Relaxed structures: Im-3m Cs(111) on Fm-3m AcH2(111)

1 cell of Cs(111) on 4 of AcH2(111), with [01-1] along [10-1]; the film is strained by −4.2% and −4.2% in the plane and +4.8% along its normal. The learned potential PET-MAD placed the film on the substrate, for up to three pairs of terminations. DFT then relaxed up to 6 Å on each side of the interface, with the rest of the substrate held and the rest of the film rigid, and the same atoms of each slab alone.

The interface (Ac16Cs7H32), relaxed in r2SCAN+rVV10:
55
Lattice="8.3457 0 0 -4.1728 7.2276 0 0 0 38.4" pbc="T T F"
H -0.007 2.416 7.067
H 4.166 2.416 7.067
H -2.093 6.03 7.067
H 2.08 6.03 7.067
Ac 4.166 0.003 7.822
Ac 8.339 0.003 7.822
Ac 2.079 3.617 7.822
Ac 6.252 3.617 7.822
H 2.071 1.207 8.637
H 6.244 1.207 8.637
H -0.015 4.821 8.637
H 4.158 4.821 8.637
H 0.005 0.005 10.307
H 4.178 0.005 10.307
H -2.082 3.619 10.307
H 2.091 3.619 10.307
Ac 2.088 1.206 11.191
Ac 6.261 1.206 11.191
Ac 0.002 4.82 11.191
Ac 4.175 4.82 11.191
H 0 2.409 11.99
H 4.173 2.409 11.99
H -2.086 6.023 11.99
H 2.086 6.023 11.99
H 2.086 1.205 13.694
H 6.259 1.205 13.694
H 0 4.818 13.694
H 4.173 4.818 13.694
Ac 0.013 2.408 14.538
Ac 4.187 2.398 14.556
Ac -2.074 6.02 14.567
Ac 2.091 6.024 14.554
H -0.001 0.01 15.425
H -2.078 3.607 15.434
H 2.095 3.615 15.399
H 4.174 0 15.502
H 0.018 2.414 17.09
H 4.199 2.368 17.102
H -2.047 6.034 17.111
H 2.071 6.049 17.099
Ac 2.132 3.633 17.841
Ac 6.253 3.618 17.898
Ac -4.169 7.22 17.883
Ac 4.178 -0.001 18.008
H 6.319 1.23 18.679
H 4.183 4.833 18.733
H 2.025 1.267 18.756
H 0.032 4.726 18.758
Cs 0.421 2.703 21.25
Cs 4.504 5.1 21.917
Cs 4.532 0.35 22.939
Cs 0.142 2.926 25.812
Cs 4.314 5.348 27.722
Cs 4.316 0.52 29.53
Cs 0.137 2.939 31.353

The strained slab of Im-3m Cs(111) alone (Cs7), relaxed in r2SCAN+rVV10:
7
Lattice="8.3457 0 0 -4.1728 7.2276 0 0 0 25.6" pbc="T T F"
Cs 0.086 2.988 7.268
Cs 4.252 5.395 9.09
Cs 4.261 0.568 10.878
Cs 0.096 2.968 12.791
Cs 4.268 5.39 14.701
Cs 4.271 0.562 16.509
Cs 0.091 2.982 18.332
